Relaxed surfaces of Sr2RuO4 (I4/mmm)

Miller indices refer to the conventional cell with roughly a = 3.8 Å, c = 12.7 Å. A slab's termination, or an adsorbate's site, needn't be the most stable one. Unless it was free, the lattice is the bulk crystal's, which may come from another functional.

A (312) slab (36 O, 9 Ru and 18 Sr atoms), relaxed in PBEsol with the first 25 atoms held:
63
Lattice="6.897 0 0 2.6442 11.3388 0 0 0 26.142" pbc="T T F"
Sr 6.491 3.728 11.269
O 4.542 9.464 11.305
O 5.302 1.342 11.513
O 3.176 7.011 11.513
O 1.809 4.559 11.72
Sr 6.758 10.295 11.757
Ru 3.707 5.271 12.107
Sr 0.657 0.246 12.458
O 5.606 5.983 12.494
O 4.239 3.53 12.702
O 9.01 9.199 12.702
O 2.872 1.077 12.91
Sr 7.821 6.814 12.946
Ru 4.771 1.789 13.297
Sr 4.364 8.104 13.648
O 6.669 2.501 13.684
O 5.302 0.049 13.892
O 3.176 5.718 13.892
Sr 1.987 3.332 14.136
O 6.58 8.935 14.099
Ru 8.478 9.647 14.486
Sr 5.428 4.622 14.837
O 3.479 10.359 14.873
O 4.239 2.237 15.081
O 2.113 7.906 15.081
O 6.63 0.351 7.914
Sr 7.541 2.871 7.946
O 4.269 5.906 7.854
Sr 8.081 9.619 8.353
O 2.759 3.716 8.452
Ru 4.66 4.321 8.555
O 6.705 4.932 8.89
O 5.217 2.576 9.015
O 3.261 8.428 9.034
Sr 4.334 10.759 9.117
Sr 2.002 5.904 9.382
O 6.643 11.326 9.357
Ru 5.838 0.921 9.631
Sr 5.389 7.121 10.016
O 0.847 1.656 10.072
O 7.651 8.06 10.338
O 4.551 4.883 10.381
O 9.075 10.553 10.38
Sr 3.082 2.445 10.598
Ru 2.681 8.739 10.878
O 7.659 5.408 15.325
Sr 5.654 11.245 15.29
Ru 2.671 6.18 15.762
Sr 6.56 1.213 15.937
O 4.509 6.984 16.005
O 1.841 2.13 16.408
O 3.258 4.484 16.43
Sr 6.765 7.709 16.369
O 8.168 10.239 16.372
Ru 3.849 2.697 16.858
O 5.733 3.291 17.082
Sr 3.266 8.847 17.242
O 5.611 9.688 17.418
Sr 7.875 4.209 17.472
O 1.915 6.684 17.454
O 4.114 1.029 17.716
Ru 7.172 10.586 18.014
O 8.382 9.81 19.015

A (111) slab (64 O, 16 Ru and 32 Sr atoms), relaxed in PBEsol with the first 42 atoms held:
112
Lattice="10.8316 0 0 -2.7079 12.9721 0 0 0 25.993" pbc="T T F"
O 0 3.62 11.242
O 5.416 3.62 11.242
Sr 2.708 3.809 11.282
Sr 8.124 3.809 11.282
Ru 0 5.638 11.672
Ru 5.416 5.638 11.672
O -1.354 12.124 11.672
O 1.354 12.124 11.672
O 4.062 12.124 11.672
O 6.77 12.124 11.672
Sr 2.708 7.467 12.063
Sr 8.124 7.467 12.063
O 0 7.657 12.103
O 5.416 7.657 12.103
O 2.708 9.823 12.566
O 8.124 9.823 12.566
Sr 0 10.012 12.606
Sr 5.416 10.012 12.606
O 1.354 5.355 12.996
O 4.062 5.355 12.996
O 6.77 5.355 12.996
O 9.478 5.355 12.996
Ru 2.708 11.842 12.996
Ru 8.124 11.842 12.996
Sr 2.708 0.699 13.387
Sr 8.124 0.699 13.387
O 0 0.888 13.427
O 5.416 0.888 13.427
O 2.708 3.054 13.89
O 8.124 3.054 13.89
Sr 0 3.244 13.93
Sr 5.416 3.244 13.93
Ru 2.708 5.073 14.321
Ru 8.124 5.073 14.321
O -1.354 11.559 14.321
O 1.354 11.559 14.321
O 4.062 11.559 14.321
O 6.77 11.559 14.321
Sr 0 6.902 14.711
Sr 5.416 6.902 14.711
O 2.708 7.091 14.751
O 8.124 7.091 14.751
O 10.284 2.071 7.446
O -1.074 6.389 7.948
O 4.164 6.484 7.867
Ru -0.017 0.523 8.144
Sr 3.192 1.76 8.196
Sr 7.734 1.781 8.17
O 5.428 2.228 8.377
O 2.669 4.19 8.639
O 8.111 4.24 8.681
Sr -0.07 4.263 8.661
Sr 5.419 4.47 8.74
O 6.756 12.368 8.814
Ru 2.778 6.175 8.998
Ru 8.277 6.219 9.026
O -1.369 12.576 8.971
O 1.345 12.587 9.036
O 4.127 12.589 9.035
Sr 0.038 8.055 9.489
Sr 5.322 8.051 9.508
O 2.671 8.158 9.519
O 8.171 8.156 9.467
Sr 2.705 10.637 9.905
Sr 8.128 10.515 9.997
O -0.005 10.338 10.07
O 5.421 10.312 10.104
O 1.21 5.91 10.205
O 6.658 6.013 10.235
Ru 5.445 12.336 10.275
Ru -0.006 12.358 10.272
O 2.7 1.438 10.637
O 8.209 1.426 10.614
O 9.23 5.847 10.603
O 3.833 5.9 10.554
Sr 5.435 1.182 10.661
Sr 0.011 1.261 10.987
Sr 2.697 9.449 15.004
Sr 8.105 9.528 15.332
O 1.111 4.841 15.381
O 6.544 4.816 15.432
O 0.009 9.276 15.352
O 5.338 9.281 15.379
Ru 0.006 11.325 15.72
Ru 5.389 11.343 15.717
O 9.375 4.731 15.762
O 3.925 4.79 15.791
O 2.713 0.374 15.924
O 8.127 0.397 15.891
Sr 5.41 0.189 15.989
Sr 0 0.075 16.104
O 5.376 2.544 16.461
Sr 2.703 2.662 16.501
Sr 8.115 2.659 16.493
O 0.032 2.575 16.57
Ru 0.178 4.53 16.981
Ru 5.511 4.501 16.986
O -1.345 11.098 16.957
O 1.372 11.098 17.02
O 6.708 11.094 16.959
O 4.077 11.304 17.175
Sr 8.098 6.241 17.254
O 0.037 6.512 17.327
Sr 2.76 6.451 17.337
O 5.428 6.482 17.335
O 8.12 8.483 17.619
Sr 5.812 8.932 17.829
Sr -0.477 8.954 17.79
Ru 2.728 10.176 17.849
O 6.899 4.183 18.113
O 1.659 4.354 18.055
O 3.264 8.638 18.56

A (312) slab (36 O, 9 Ru and 18 Sr atoms), relaxed in PBEsol with the first 27 atoms held:
63
Lattice="6.897 0 0 2.6442 11.3388 0 0 0 26.5938" pbc="T T F"
Sr 6.491 3.728 11.269
O 4.542 9.464 11.305
O 5.302 1.342 11.513
O 3.176 7.011 11.513
O 1.809 4.559 11.72
Sr 6.758 10.295 11.757
Ru 3.707 5.271 12.107
Sr 0.657 0.246 12.458
O 5.606 5.983 12.494
O 4.239 3.53 12.702
O 9.01 9.199 12.702
O 2.872 1.077 12.91
Sr 7.821 6.814 12.946
Ru 4.771 1.789 13.297
Sr 4.364 8.104 13.648
O 6.669 2.501 13.684
O 5.302 0.049 13.892
O 3.176 5.718 13.892
Sr 1.987 3.332 14.136
O 6.58 8.935 14.099
Ru 8.478 9.647 14.486
Sr 5.428 4.622 14.837
O 3.479 10.359 14.873
O 4.239 2.237 15.081
O 2.113 7.906 15.081
O 7.643 5.453 15.289
Sr 5.695 11.19 15.325
O 4.257 5.827 7.755
O 6.56 0.534 8.009
Sr 7.525 2.895 8
O 2.744 3.74 8.527
Ru 4.639 4.343 8.604
O 6.67 4.942 8.922
Sr 4.231 10.667 9.04
O 5.188 2.594 9.086
O 3.327 8.302 9.176
Sr 1.974 5.998 9.324
O 3.887 0.189 9.507
Ru 5.727 0.842 9.624
Sr 5.463 7.169 10.05
O 0.796 1.614 10.126
O 4.539 4.939 10.388
O 9.011 10.499 10.364
Sr 3.037 2.388 10.599
O 7.687 7.935 10.598
Ru 2.639 8.72 10.874
Ru 2.672 6.208 15.756
Sr 6.527 1.258 15.944
O 4.513 7.025 16.013
O 3.239 4.535 16.424
Sr 6.762 7.716 16.382
O 7.912 9.866 16.358
O 1.835 2.099 16.693
Ru 3.862 2.824 16.98
O 5.747 3.44 17.05
Sr 3.31 8.975 17.111
Sr 7.861 4.364 17.463
O 1.909 6.745 17.461
O 5.527 10.195 17.594
Ru 7.451 10.961 17.823
O 4.238 1.347 18.093
O 9.357 11.183 18.128
Sr 1.893 0.693 18.631
